Relaxed structures: Pbca HfO2(010) on I41/a BaMoO4(101)

3 cells of HfO2(010) on 2 of BaMoO4(101), with [101] along [11-1]; the film is strained by +2.8% and −4.7% in the plane and +1.0% along its normal. The learned potential PET-MAD placed the film on the substrate, for up to three pairs of terminations. DFT then relaxed up to 6 Å on each side of the interface, with the rest of the substrate held and the rest of the film rigid, and the same atoms of each slab alone.

The interface (16 Ba, 48 Hf, 16 Mo and 160 O atoms), relaxed in r2SCAN+rVV10:
240
Lattice="-2.7941 6.9035 0 -8.3823 -6.9035 0 0 0 53.76" pbc="T T F"
O -6.643 -0.126 6.652
O -1.054 -0.126 6.652
Ba -8.302 1.938 6.775
Ba -2.713 1.938 6.775
O -4.992 -2.453 6.951
O -2.198 4.451 6.951
O -7.763 -3.674 7.522
O -4.969 3.23 7.522
Mo -5.535 -0.971 7.724
Mo -2.741 5.932 7.724
O -9.715 0.104 7.986
O -4.127 0.104 7.986
O -6.934 1.824 8.973
O -1.345 1.824 8.973
Mo -8.382 -3.924 9.142
Mo -5.588 2.98 9.142
O -6.283 -1.331 9.302
O -3.488 5.572 9.302
O -9.041 -2.472 9.917
O -3.452 -2.472 9.917
O -7.056 -4.539 10.149
O -4.262 2.365 10.149
Ba -8.377 0.085 10.415
Ba -2.789 0.085 10.415
Ba -5.588 -2.768 11.687
Ba -2.794 4.136 11.687
O -6.887 1.877 11.93
O -1.299 1.877 11.93
O -10.484 -0.184 12.179
O -4.896 -0.184 12.179
O -7.69 -1.255 12.653
O -2.102 -1.255 12.653
Mo -8.382 -5.654 12.965
Mo -5.588 1.249 12.965
O -7.084 -4.467 13.196
O -4.29 2.437 13.196
O -9.681 -2.825 14.011
O -4.093 -2.825 14.011
Mo -8.382 -1.637 14.242
Mo -2.794 -1.637 14.242
O -6.28 0.867 14.554
O -0.692 0.867 14.554
O -9.074 -0.204 15.028
O -3.486 -0.204 15.028
O -7.084 -2.265 15.277
O -4.29 4.639 15.277
Ba -5.588 -4.524 15.52
Ba -2.794 2.38 15.52
Ba -5.588 -0.506 16.797
Ba -2.794 6.397 16.797
O -9.681 -2.765 17.04
O -4.093 -2.765 17.04
O -7.69 -4.826 17.289
O -4.896 2.078 17.289
O -7.69 1.007 17.763
O -2.102 1.007 17.763
Mo -8.382 -3.393 18.075
Mo -5.588 3.511 18.075
O -7.084 -2.205 18.306
O -4.29 4.699 18.306
O -9.681 -0.563 19.121
O -4.093 -0.563 19.121
Mo -8.382 0.625 19.352
Mo -2.794 0.625 19.352
O -9.074 -3.775 19.664
O -6.28 3.129 19.664
O -6.28 -4.846 20.138
O -3.486 2.058 20.138
O -7.084 -0.003 20.387
O -1.496 -0.003 20.387
Ba -5.588 -2.262 20.63
Ba -2.794 4.642 20.63
Ba -8.321 -5.239 21.946
Ba -5.469 1.628 22.103
O -7.81 -2.742 22.227
O -4.138 -0.698 22.245
O -4.989 4.136 22.184
O -9.71 -0.547 22.294
Mo -8.306 -1.281 23.117
Mo -2.682 -1.311 23.092
O -1.284 -0.25 23.071
O -6.877 -0.268 23.156
O -3.817 1.337 24.345
O -1.135 2.172 24.284
O -6.713 2.215 24.534
O -3.135 4.088 24.64
O -3.077 -1.615 24.75
O -6.573 -4.981 24.837
O -8.705 -1.581 24.781
Mo -2.67 2.466 25.078
Ba -2.735 6.627 25.388
Ba -5.544 -0.683 25.474
Mo -7.925 2.262 25.789
O -4.768 -3.012 26.56
O -7.456 0.877 26.844
O -2.378 2.046 26.834
O -6.719 -4.28 27.551
O -4.716 0.197 27.648
O -2.979 5.008 27.581
O -8.37 -6.239 27.71
O -6.787 -1.526 27.7
O -4.909 2.992 27.708
Hf -5.615 -2.892 28.524
Hf -3.665 1.655 28.505
Hf -8.341 -4.474 28.689
Hf -6.521 0.266 28.667
Hf -4.645 4.716 28.683
Hf -10.252 -0.745 28.822
O -9.2 -2.582 29.492
O -3.79 -2.493 29.534
O -2.625 -0.296 29.502
O -8.418 -0.192 29.596
O -7.326 2.044 29.562
O -1.883 2.064 29.602
O -6.95 -3.647 30.044
O -5.991 -1.318 30.042
O -4.081 3.262 30.03
O -7.849 -5.949 30.105
O -5.052 0.984 30.066
O -3.228 5.526 30.148
Hf -4.188 -0.861 30.927
Hf -7.776 -1.849 30.964
Hf -1.311 0.436 30.989
Hf -8.812 1.448 30.987
Hf -5.921 2.757 30.96
Hf -2.295 3.676 30.998
O -4.944 -3.934 31.933
O -2.837 -2.192 31.881
O -9.61 -1.656 31.913
O -7.518 0.087 31.916
O -3.106 0.663 31.925
O -0.991 2.371 31.924
O -7.288 -2.787 32.716
O -5.173 -1.057 32.727
O -0.766 -0.473 32.747
O -5.427 1.829 32.727
O -3.312 3.54 32.745
O -7.023 -5.65 32.758
Hf -8.378 -4.322 33.678
Hf -5.437 -3.005 33.675
Hf -10.094 -0.704 33.675
Hf -6.515 0.28 33.678
Hf -3.574 1.598 33.675
Hf -4.652 4.883 33.678
O -3.623 -2.55 34.638
O -9.319 -2.516 34.604
O -8.279 -0.249 34.638
O -2.8 -0.215 34.604
O -7.457 2.086 34.604
O -1.76 2.052 34.638
O -7.907 -5.962 35.051
O -6.867 -3.696 35.085
O -6.044 -1.359 35.051
O -5.004 0.907 35.085
O -4.181 3.243 35.051
O -3.142 5.509 35.085
Hf -7.807 -1.889 36.01
Hf -4.231 -0.908 36.014
Hf -1.288 0.412 36.01
Hf -8.887 1.393 36.014
Hf -5.945 2.714 36.01
Hf -2.368 3.695 36.014
O -4.481 -2.849 36.948
O -9.137 -0.548 36.948
O -2.618 1.753 36.948
O -8.895 -3.425 36.958
O -2.376 -1.124 36.958
O -7.032 1.178 36.958
O -6.567 -4.576 37.764
O -6.809 -1.697 37.773
O -4.704 0.027 37.764
O -0.289 0.604 37.773
O -4.946 2.905 37.773
O -2.842 4.629 37.764
Hf -8.423 -4.359 38.708
Hf -5.481 -3.041 38.711
Hf -10.138 -0.74 38.711
Hf -6.56 0.243 38.708
Hf -3.618 1.561 38.711
Hf -4.697 4.845 38.708
O -9.197 -2.543 39.637
O -2.677 -0.242 39.637
O -7.334 2.059 39.637
O -3.717 -2.508 39.67
O -8.374 -0.207 39.67
O -1.854 2.094 39.67
O -7.815 -6.003 40.083
O -6.992 -3.668 40.119
O -5.953 -1.401 40.083
O -5.129 0.935 40.119
O -4.09 3.202 40.083
O -3.266 5.537 40.119
Hf -7.766 -1.852 41.046
Hf -4.189 -0.871 41.042
Hf -1.246 0.449 41.046
Hf -8.846 1.43 41.042
Hf -5.903 2.751 41.046
Hf -2.327 3.731 41.042
O -4.966 -3.943 42.004
O -2.849 -2.217 41.982
O -9.623 -1.642 42.004
O -7.506 0.085 41.982
O -3.103 0.659 42.004
O -0.987 2.386 41.982
O -7.059 -5.681 42.822
O -7.29 -2.808 42.794
O -5.196 -1.078 42.822
O -0.77 -0.506 42.794
O -5.427 1.795 42.794
O -3.334 3.524 42.822
Hf -8.344 -4.351 43.757
Hf -5.484 -3.002 43.754
Hf -10.141 -0.701 43.754
Hf -6.481 0.252 43.757
Hf -3.622 1.6 43.754
Hf -4.618 4.854 43.757
O -9.248 -2.49 44.622
O -3.65 -2.473 44.641
O -8.307 -0.172 44.641
O -2.728 -0.189 44.622
O -7.385 2.112 44.622
O -1.788 2.129 44.641
O -7.973 -5.971 45.21
O -6.842 -3.758 45.195
O -6.11 -1.368 45.21
O -4.979 0.844 45.195
O -4.247 3.234 45.21
O -3.116 5.446 45.195
Hf -4.134 -1.035 46.045
Hf -8.791 1.266 46.045
Hf -2.271 3.568 46.045
Hf -7.966 -1.846 46.07
Hf -1.447 0.456 46.07
Hf -6.104 2.757 46.07
O -4.378 -2.76 47.009
O -9.035 -0.459 47.009
O -2.515 1.842 47.009
O -8.97 -3.182 47.094
O -2.45 -0.881 47.094
O -7.107 1.42 47.094

The strained slab of Pbca HfO2(010) alone (48 Hf and 96 O atoms), relaxed in r2SCAN+rVV10:
144
Lattice="-2.7941 6.9035 0 -8.3823 -6.9035 0 0 0 33.6" pbc="T T F"
O -6.64 -4.36 7.098
O -4.777 0.241 7.098
O -2.915 4.844 7.098
O -8.617 -6.216 7.188
O -6.755 -1.614 7.188
O -4.893 2.988 7.188
Hf -8.334 -4.475 8.124
Hf -5.649 -2.987 8.088
Hf -10.306 -0.687 8.088
Hf -6.471 0.128 8.124
Hf -3.786 1.615 8.088
Hf -4.608 4.73 8.124
O -9.173 -2.607 8.979
O -3.795 -2.515 8.972
O -2.653 -0.305 8.98
O -8.452 -0.213 8.973
O -7.31 1.996 8.979
O -1.933 2.088 8.972
O -7.847 -5.922 9.53
O -6.925 -3.636 9.549
O -5.984 -1.319 9.53
O -5.063 0.966 9.549
O -4.122 3.283 9.53
O -3.2 5.568 9.549
Hf -7.816 -1.851 10.412
Hf -4.164 -0.895 10.41
Hf -1.297 0.45 10.412
Hf -8.821 1.406 10.41
Hf -5.954 2.752 10.412
Hf -2.301 3.708 10.41
O -2.869 -2.221 11.345
O -7.526 0.08 11.345
O -1.006 2.381 11.345
O -4.966 -3.95 11.371
O -9.622 -1.649 11.371
O -3.103 0.652 11.37
O -7.04 -5.658 12.189
O -7.3 -2.781 12.17
O -5.178 -1.056 12.189
O -0.781 -0.48 12.17
O -5.438 1.821 12.17
O -3.315 3.547 12.189
Hf -8.388 -4.322 13.12
Hf -5.447 -3.005 13.116
Hf -10.104 -0.704 13.116
Hf -6.525 0.28 13.12
Hf -3.584 1.598 13.116
Hf -4.662 4.883 13.12
O -9.329 -2.516 14.045
O -2.81 -0.215 14.045
O -7.466 2.086 14.045
O -3.632 -2.55 14.079
O -8.289 -0.249 14.079
O -1.77 2.052 14.079
O -7.917 -5.962 14.492
O -6.877 -3.696 14.527
O -6.054 -1.36 14.492
O -5.014 0.907 14.527
O -4.191 3.243 14.492
O -3.151 5.509 14.527
Hf -7.817 -1.889 15.451
Hf -4.24 -0.908 15.455
Hf -1.298 0.412 15.451
Hf -8.897 1.393 15.455
Hf -5.955 2.713 15.451
Hf -2.378 3.695 15.455
O -8.905 -3.425 16.399
O -4.49 -2.849 16.39
O -2.386 -1.124 16.399
O -9.147 -0.548 16.39
O -7.042 1.178 16.399
O -2.628 1.753 16.39
O -6.577 -4.576 17.206
O -6.819 -1.697 17.215
O -4.714 0.027 17.206
O -0.299 0.604 17.215
O -4.956 2.905 17.215
O -2.851 4.629 17.206
Hf -8.433 -4.359 18.15
Hf -6.57 0.243 18.15
Hf -4.707 4.845 18.15
Hf -5.491 -3.041 18.152
Hf -10.148 -0.74 18.152
Hf -3.628 1.561 18.152
O -9.207 -2.544 19.078
O -3.727 -2.509 19.112
O -8.384 -0.207 19.112
O -2.687 -0.242 19.078
O -7.344 2.059 19.078
O -1.864 2.094 19.112
O -7.825 -6.003 19.525
O -5.963 -1.401 19.525
O -4.1 3.202 19.525
O -7.002 -3.668 19.56
O -5.139 0.935 19.56
O -3.276 5.537 19.56
Hf -7.776 -1.852 20.488
Hf -4.199 -0.871 20.484
Hf -1.256 0.449 20.488
Hf -8.856 1.43 20.484
Hf -5.913 2.75 20.488
Hf -2.337 3.731 20.484
O -4.976 -3.943 21.445
O -2.859 -2.217 21.423
O -9.633 -1.642 21.445
O -7.516 0.084 21.423
O -3.113 0.659 21.445
O -0.997 2.386 21.423
O -7.3 -2.808 22.235
O -0.78 -0.506 22.235
O -5.437 1.795 22.235
O -7.069 -5.681 22.263
O -5.206 -1.079 22.263
O -3.344 3.524 22.263
Hf -8.354 -4.351 23.198
Hf -5.494 -3.002 23.195
Hf -10.151 -0.701 23.195
Hf -6.491 0.252 23.198
Hf -3.631 1.6 23.195
Hf -4.628 4.854 23.198
O -9.258 -2.49 24.064
O -3.66 -2.473 24.082
O -8.317 -0.172 24.082
O -2.738 -0.189 24.064
O -7.395 2.112 24.064
O -1.797 2.129 24.082
O -6.852 -3.758 24.636
O -4.989 0.844 24.636
O -3.126 5.446 24.636
O -7.983 -5.971 24.652
O -6.12 -1.368 24.652
O -4.257 3.234 24.652
Hf -7.976 -1.846 25.511
Hf -4.144 -1.035 25.487
Hf -1.457 0.456 25.511
Hf -8.801 1.266 25.487
Hf -6.114 2.757 25.511
Hf -2.281 3.567 25.487
O -4.388 -2.76 26.45
O -9.044 -0.459 26.45
O -2.525 1.842 26.45
O -8.98 -3.182 26.536
O -2.46 -0.881 26.536
O -7.117 1.42 26.536
